Relaxed structures from a DFT study of an adlayer of acac on Al/Rh-terminated RhAl(110)

They can include metastable forms and reference structures, such as a clean host or a free molecule. Learned potentials proposed many of the starting structures, and made any amorphous part.

A slab (Al56C45H63O18Rh56), relaxed in rev-vdW-DF2 with the first 56 atoms held:
238
Lattice="14.6469 0 0 -4.8823 12.0831 0 0 0 27.5" pbc="T T F"
Al 3.662 0 6
Al 10.985 0 6
Rh 1.221 0.863 6
Rh 8.544 0.863 6
Al 6.103 1.726 6
Al 13.426 1.726 6
Rh 3.662 2.589 6
Rh 10.985 2.589 6
Al 1.221 3.452 6
Al 8.544 3.452 6
Rh -1.221 4.315 6
Rh 6.103 4.315 6
Al 3.662 5.178 6
Al 10.985 5.178 6
Rh 1.221 6.042 6
Rh 8.544 6.042 6
Al -1.221 6.905 6
Al 6.103 6.905 6
Rh 3.662 7.768 6
Rh 10.985 7.768 6
Al 1.221 8.631 6
Al 8.544 8.631 6
Rh -1.221 9.494 6
Rh 6.103 9.494 6
Al -3.662 10.357 6
Al 3.662 10.357 6
Rh 1.221 11.22 6
Rh 8.544 11.22 6
Al 0 0 8.114
Al 7.323 0 8.114
Rh 4.882 0.863 8.114
Rh 12.206 0.863 8.114
Al 2.441 1.726 8.114
Al 9.765 1.726 8.114
Rh 0 2.589 8.114
Rh 7.323 2.589 8.114
Al 4.882 3.452 8.114
Al 12.206 3.452 8.114
Rh 2.441 4.315 8.114
Rh 9.765 4.315 8.114
Al 0 5.178 8.114
Al 7.323 5.178 8.114
Rh -2.441 6.042 8.114
Rh 4.882 6.042 8.114
Al 2.441 6.905 8.114
Al 9.765 6.905 8.114
Rh 0 7.768 8.114
Rh 7.323 7.768 8.114
Al -2.441 8.631 8.114
Al 4.882 8.631 8.114
Rh 2.441 9.494 8.114
Rh 9.765 9.494 8.114
Al 0 10.357 8.114
Al 7.323 10.357 8.114
Rh -2.441 11.22 8.114
Rh 4.882 11.22 8.114
Al 3.67 0.001 10.195
Rh 1.203 0.879 10.153
Rh 8.514 0.896 10.21
Al 13.436 1.718 10.213
Rh 3.671 2.617 10.178
Rh 10.966 2.59 10.204
Al 1.225 3.471 10.214
Al 8.519 3.475 10.226
Rh -1.209 4.316 10.173
Rh 6.105 4.299 10.19
Al 3.678 5.178 10.212
Al 10.969 5.186 10.192
Rh 1.239 6.029 10.206
Rh 8.554 6.042 10.173
Al -1.201 6.896 10.196
Al 6.114 6.864 10.243
Rh 3.672 7.751 10.246
Rh 10.981 7.771 10.221
Al 1.229 8.635 10.231
Al 8.541 8.623 10.208
Rh 6.113 9.443 10.241
Rh -1.226 9.519 10.219
Al 3.654 10.348 10.171
Al -3.681 10.36 10.186
Rh 1.224 11.217 10.233
Rh 8.541 11.224 10.175
Al 6.109 12.08 10.182
Al 6.102 1.737 10.251
Rh 4.848 11.249 12.079
Rh -2.612 11.363 12.145
Rh 12.242 0.823 12.184
Rh 4.848 0.867 12.193
Al 2.453 1.754 12.211
Rh 0.001 2.603 12.214
Rh 2.445 4.367 12.241
Rh 9.719 4.384 12.201
Rh -2.394 5.927 12.168
Rh 4.931 5.881 12.221
Rh 7.45 7.617 12.209
Rh -0.023 7.761 12.172
Rh 2.506 9.512 12.211
Rh 9.722 9.545 12.188
Rh 7.292 2.679 12.28
Al 12.225 3.427 12.275
Al -2.434 8.545 12.289
Al 7.329 10.357 12.348
Al 9.753 1.731 12.372
Al 4.991 8.468 12.486
Al 7.297 0.073 12.607
Al 9.825 6.921 12.566
Al 2.318 6.976 12.603
Al -0.048 10.349 12.566
Al -0.03 5.176 12.699
Al 14.574 0.054 12.841
Al 4.88 3.304 12.908
Al 7.275 5.19 13.012
O -2.085 9.769 13.615
O 6.428 9.557 13.813
H 4.018 10.132 13.82
H 2.218 4.02 14.023
O 11.189 6.893 13.988
O 10.284 1.715 14.109
H 7.775 2.286 14.115
H 2.2 9.687 14.105
H 0.222 2.617 14.196
H 3.639 5.274 14.196
O 4.798 7.505 14.174
H 9.902 9.727 14.176
H 9.839 4.758 14.339
O 0.11 10.928 14.331
O 7.48 0.109 14.49
H 1.92 1.909 14.457
O -0.267 5.013 14.534
O 1.723 7.273 14.484
C 3.203 9.945 14.571
O 14.506 0.141 14.718
C 2.92 4.61 14.714
C -2.695 10.275 14.687
O 4.585 2.957 14.776
O 7.011 5.291 14.822
C 0.966 2.202 14.934
H 11.396 4.112 14.976
C 10.632 9.728 15.038
C 8.263 2.545 15.098
C 11.188 6.224 15.15
C 6.398 9.728 15.126
H 6.41 11.827 15.111
C 9.638 2.005 15.213
H 8.328 3.627 15.174
C 10.604 4.86 15.152
H 3.481 9.11 15.195
H 2.256 5.214 15.32
O 8.589 7.766 15.269
H 10.737 8.673 15.306
C 3.029 11.24 15.267
C 5.119 7.652 15.431
C -0.587 11.311 15.36
C 3.691 3.602 15.491
C -1.965 11.11 15.505
H 7.983 11.118 15.458
C 0.386 0.989 15.558
H 1.191 2.992 15.649
O -1.322 8.241 15.592
C 6.905 10.999 15.647
C 1.281 7.31 15.693
O 12.467 1.841 15.781
C -0.084 5.198 15.794
H 10.139 10.279 15.842
H 7.607 2.143 15.877
C 5.831 8.747 15.918
H 1.158 9.421 15.964
H 5.507 0.803 16.132
H 10.13 4.63 16.113
C 7.22 5.221 16.118
H 4.787 5.654 16.097
H -0.918 3.273 16.317
H 6.026 3.413 16.312
C 0.642 6.248 16.348
C 11.683 6.725 16.326
H 3.469 6.749 16.449
C 4.564 6.676 16.408
C 8.54 7.348 16.447
H -2.448 11.511 16.391
C 10.218 1.972 16.462
C -2.034 7.816 16.509
C 1.465 8.541 16.534
C 0.139 11.957 16.468
C 3.385 11.257 16.606
C 11.623 1.861 16.698
H 6.739 11.094 16.725
C 3.337 3.546 16.831
C -0.747 4.261 16.756
H 2.511 8.679 16.841
H 0.952 11.31 16.823
C 0.586 0.884 16.925
C 6.558 4.138 16.925
C 7.971 6.107 16.854
H 3.847 10.32 16.925
H 2.514 4.235 17.047
H -1.736 4.656 17.031
H 5.91 8.864 16.999
H 11.387 6.183 17.229
H 4.361 0.117 17.303
H 1.175 1.708 17.337
H 9.567 2.179 17.31
H 9.794 8.897 17.321
H 0.539 6.358 17.429
H 4.973 6.841 17.412
H 0.854 8.483 17.44
H 7.295 3.594 17.53
O 7.501 1.189 17.648
H 5.855 4.587 17.64
C 9.009 8.2 17.608
C 8.125 0.123 17.685
H -0.157 4.179 17.681
O 9.104 11.088 17.668
H 8.018 5.883 17.922
C -1.901 8.374 17.916
H -1.285 9.282 17.904
C -4.744 12.011 17.895
C 3.798 2.889 18.041
H 8.174 8.824 17.964
C 12.056 1.786 18.156
O 4.761 2.131 18.155
H 13.057 2.213 18.288
H -2.886 8.601 18.349
H 12.114 0.725 18.45
H 9.339 7.576 18.451
H -1.428 7.625 18.575
H 11.337 2.284 18.822
H 4.953 11.492 18.836
C 3.898 11.771 18.993
H 1.91 3.219 19.119
C 0.667 0.127 19.31
H 1.755 0.3 19.316
C 2.997 3.273 19.289
H 3.383 10.884 19.398
H 3.229 4.315 19.568
H 8.714 0.501 19.725
H 0.197 1.015 19.767
H -4.461 11.333 19.92
H 3.278 2.616 20.12
